Relaxed point defects in MgZn2O3 (Cmc21)

Each is one defect in a periodic cell, named by the atoms that it adds and removes. Nearby atoms may have rearranged, and its site needn't be the most stable one. Unless it was free, the lattice is the bulk crystal's, which may come from another functional.

One Mg vacancy (Mg23O72Zn48, charge -2), relaxed in r2SCAN:
143
Lattice="9.7321 5.6193 5.1819 -9.7321 5.6193 5.1819 0 -11.2385 5.1819" pbc="T T T"
O 0 -1.12 1.948
O -1.771 1.961 1.937
O 1.769 1.961 1.938
Mg 0 -4.663 2.602
Zn -1.618 -1.844 2.589
Zn 1.618 -1.844 2.589
Zn -3.214 0.931 2.59
Zn 3.213 0.931 2.59
O 0 -4.709 4.572
O -1.636 -1.891 4.592
O 1.636 -1.891 4.592
O -3.283 0.932 4.587
O 3.282 0.932 4.588
O -4.874 3.727 4.569
O 4.873 3.726 4.569
O -1.621 3.772 4.587
O 1.62 3.772 4.587
Mg 0 -6.578 5.192
Zn -1.629 -3.766 5.182
Zn 1.628 -3.766 5.182
Mg 0 -0.973 5.165
Zn -3.25 -0.941 5.176
Zn 3.25 -0.941 5.176
O 0 0.929 5.214
Mg -4.883 1.869 5.196
Zn -1.648 1.882 5.154
Zn 1.648 1.882 5.155
Mg 4.882 1.869 5.196
Zn -6.504 4.686 5.178
Zn -3.255 4.684 5.179
Mg 0 4.673 5.195
Zn 3.255 4.684 5.179
Zn 6.503 4.686 5.178
O -3.266 -6.534 7.181
O 0 -6.51 7.157
O 3.266 -6.534 7.181
O -1.626 -3.765 7.172
O 1.625 -3.765 7.172
O -4.879 -3.721 7.16
O 4.879 -3.721 7.16
O -6.481 -0.954 7.165
O -0.001 -1.025 7.175
O 6.48 -0.954 7.165
O -3.275 -0.947 7.171
O 3.274 -0.948 7.171
O -8.101 1.844 7.179
O 8.101 1.844 7.179
O -4.885 1.889 7.162
O -1.698 1.92 7.206
O 1.698 1.92 7.207
O 4.884 1.889 7.162
O -6.455 4.667 7.164
O -3.259 4.7 7.17
O 0 4.723 7.162
O 3.259 4.7 7.17
O 6.455 4.667 7.164
O -4.839 7.508 7.173
O -1.599 7.504 7.165
O 1.599 7.504 7.165
O 4.838 7.508 7.173
Mg 0 0.941 7.476
Mg -4.859 -7.492 7.781
Zn -1.598 -7.511 7.77
Zn 1.597 -7.511 7.77
Mg 4.858 -7.492 7.782
Zn -6.514 -4.675 7.755
Zn -3.263 -4.676 7.782
Mg 0 -4.667 7.784
Zn 3.262 -4.676 7.782
Zn 6.514 -4.674 7.755
Zn -8.123 -1.889 7.758
Mg -4.88 -1.874 7.793
Zn -1.642 -1.883 7.766
Zn 1.641 -1.883 7.765
Mg 4.88 -1.874 7.793
Zn 8.122 -1.889 7.758
Zn -6.491 0.921 7.781
Zn -3.265 0.935 7.776
Zn 3.264 0.934 7.776
Zn 6.49 0.921 7.781
Mg -4.856 3.749 7.782
Mg 4.856 3.749 7.782
Zn -1.625 3.771 7.774
Zn 1.624 3.771 7.774
Zn -3.232 6.575 7.779
Mg 0 6.578 7.791
Zn 3.231 6.575 7.779
O 0 0.922 9.583
O -6.492 -4.687 9.729
O 6.491 -4.687 9.729
O -8.13 -1.879 9.732
O 8.129 -1.879 9.732
O -4.856 3.719 9.749
O 4.856 3.719 9.749
O -1.599 9.386 9.731
O 1.599 9.386 9.731
O -3.273 -4.668 9.771
O 0 -4.701 9.753
O 3.272 -4.669 9.771
O -4.882 -1.908 9.755
O -1.633 -1.879 9.755
O 1.632 -1.879 9.755
O 4.882 -1.909 9.755
O -6.471 0.916 9.77
O -3.272 0.924 9.765
O 3.272 0.923 9.765
O 6.471 0.917 9.77
O -1.607 3.773 9.763
O 1.606 3.773 9.763
O -3.235 6.568 9.768
O 0 6.555 9.752
O 3.234 6.568 9.768
Mg 0 -0.917 10.269
Zn -1.597 1.858 10.266
Zn 1.597 1.858 10.266
Zn -8.156 -3.776 10.416
Mg -4.9 -3.764 10.395
Zn -1.628 -3.753 10.361
Zn 1.628 -3.753 10.361
Mg 4.899 -3.764 10.395
Zn 8.155 -3.776 10.415
Zn -6.511 -0.971 10.386
Zn -3.261 -0.953 10.361
Zn 3.261 -0.953 10.361
Zn 6.51 -0.971 10.386
Mg -4.869 1.861 10.38
Mg 4.868 1.861 10.38
Zn -3.242 4.686 10.36
Mg 0 4.697 10.377
Zn 3.242 4.685 10.36
Zn -1.607 7.524 10.384
Zn 1.607 7.524 10.384
Mg 0 10.34 10.424
O -3.259 -0.941 12.346
O 0 -0.897 12.251
O 3.258 -0.941 12.346
O -1.603 1.869 12.274
O 1.602 1.869 12.274
O 0 4.712 12.337
Zn -1.602 -1.843 12.931
Zn 1.602 -1.843 12.931
Mg 0 0.948 12.913
O 0 0.918 14.86

One Zn vacancy (Mg24O72Zn47, charge -2), relaxed in r2SCAN:
143
Lattice="9.7321 5.6193 5.1819 -9.7321 5.6193 5.1819 0 -11.2385 5.1819" pbc="T T T"
O -0.005 -0.949 2
O -1.646 1.886 2.004
O 1.613 1.877 2.337
Zn 3.236 0.939 2.528
Mg 0.008 -4.717 2.632
Zn -1.627 -1.887 2.593
Zn 1.625 -1.883 2.597
Zn -3.262 0.946 2.591
Mg -0.012 0.943 2.56
O -0.033 -4.695 4.598
O -1.633 -1.887 4.584
O 1.61 -1.893 4.59
O -3.279 0.923 4.582
O -0.057 0.886 4.568
O 3.3 0.904 4.587
O -4.859 3.683 4.587
O 4.882 3.731 4.577
O -1.629 3.756 4.589
O 1.613 3.804 4.593
Zn 1.62 1.867 4.992
Mg 0.002 -6.591 5.207
Zn -1.647 -3.762 5.196
Zn 1.625 -3.786 5.181
Zn -3.261 -0.952 5.179
Mg -0.01 -0.963 5.172
Zn 3.251 -0.956 5.166
Mg -4.883 1.844 5.208
Zn -1.642 1.868 5.164
Mg 4.879 1.863 5.175
Zn -6.513 4.697 5.18
Zn -3.275 4.692 5.176
Mg -0.01 4.687 5.177
Zn 3.251 4.689 5.167
Zn 6.514 4.695 5.175
O -4.873 -3.718 7.13
O -6.47 -0.949 7.139
O -0.007 -0.926 7.142
O 1.607 1.869 7.061
O 4.877 1.894 7.145
O -0.009 4.715 7.147
O -3.273 -6.544 7.183
O -0.019 -6.521 7.177
O 3.286 -6.531 7.18
O -1.628 -3.746 7.184
O 1.609 -3.749 7.175
O 4.887 -3.719 7.17
O 3.259 -0.951 7.162
O -3.266 -0.944 7.168
O 6.484 -0.944 7.167
O -8.124 1.846 7.187
O 8.132 1.845 7.188
O -4.872 1.878 7.172
O -1.626 1.875 7.159
O -6.475 4.648 7.179
O -3.259 4.686 7.173
O 3.262 4.693 7.162
O 6.482 4.681 7.171
O -4.839 7.522 7.174
O -1.597 7.509 7.181
O 1.606 7.498 7.166
O 4.851 7.532 7.173
Zn 1.635 -7.487 7.718
Mg 0.009 0.951 7.717
Zn 3.222 0.952 7.705
Zn 1.622 3.729 7.702
Mg -4.89 -7.462 7.81
Zn -1.632 -7.48 7.778
Mg 4.877 -7.479 7.791
Zn -6.522 -4.659 7.835
Zn -3.281 -4.663 7.798
Mg -0.008 -4.669 7.785
Zn 3.256 -4.665 7.773
Zn 6.521 -4.667 7.799
Zn -8.105 -1.908 7.837
Mg -4.88 -1.878 7.789
Zn -1.629 -1.864 7.771
Zn 1.62 -1.865 7.76
Mg 4.872 -1.862 7.784
Zn 8.13 -1.875 7.78
Zn -6.492 0.905 7.798
Zn -3.247 0.934 7.773
Zn 6.485 0.932 7.774
Mg -4.864 3.742 7.784
Zn -1.624 3.755 7.76
Mg 4.866 3.753 7.764
Zn -3.231 6.568 7.773
Mg 0.005 6.567 7.786
Zn 3.234 6.568 7.773
O -6.294 -4.795 9.704
O 1.606 -1.864 9.743
O 4.852 -1.882 9.746
O -8.115 -1.663 9.708
O 0.009 0.922 9.687
O 3.243 0.94 9.701
O -1.605 3.741 9.744
O 1.613 3.734 9.699
O 4.859 3.717 9.726
O 0.006 6.51 9.748
O -3.223 -4.659 9.782
O 0 -4.686 9.752
O 3.251 -4.658 9.764
O 6.428 -4.67 9.774
O -4.835 -1.883 9.756
O -1.596 -1.854 9.756
O 8.09 -1.857 9.766
O -3.235 0.938 9.759
O 6.454 0.938 9.758
O -6.445 0.964 9.775
O -4.846 3.711 9.751
O -3.239 6.543 9.764
O 3.246 6.54 9.757
O -1.613 9.32 9.784
O 1.603 9.325 9.766
Zn 1.62 1.865 10.345
Zn 8.134 -3.756 10.36
Mg -4.882 -3.75 10.385
Zn -1.608 -3.727 10.374
Zn 1.619 -3.738 10.361
Mg 4.849 -3.731 10.39
Zn -6.496 -0.969 10.363
Zn -3.232 -0.939 10.373
Mg 0.01 -0.918 10.362
Zn 3.233 -0.922 10.356
Zn 6.47 -0.937 10.375
Mg -4.84 1.862 10.389
Zn -1.597 1.862 10.355
Mg 4.838 1.862 10.36
Zn -3.233 4.667 10.361
Mg 0.016 4.65 10.361
Zn 3.23 4.657 10.352
Zn -1.609 7.456 10.382
Zn 1.619 7.463 10.382
Mg 0.007 10.295 10.388
O 0.011 -0.904 12.317
O 3.24 -0.938 12.323
O -1.594 1.874 12.329
O 1.61 1.87 12.304
O -0.002 4.688 12.312
O -3.236 -0.932 12.365
Zn 1.619 -1.851 12.962
Zn -1.591 -1.842 12.984
Mg 0.025 0.957 13.027
O -0.196 0.801 14.898
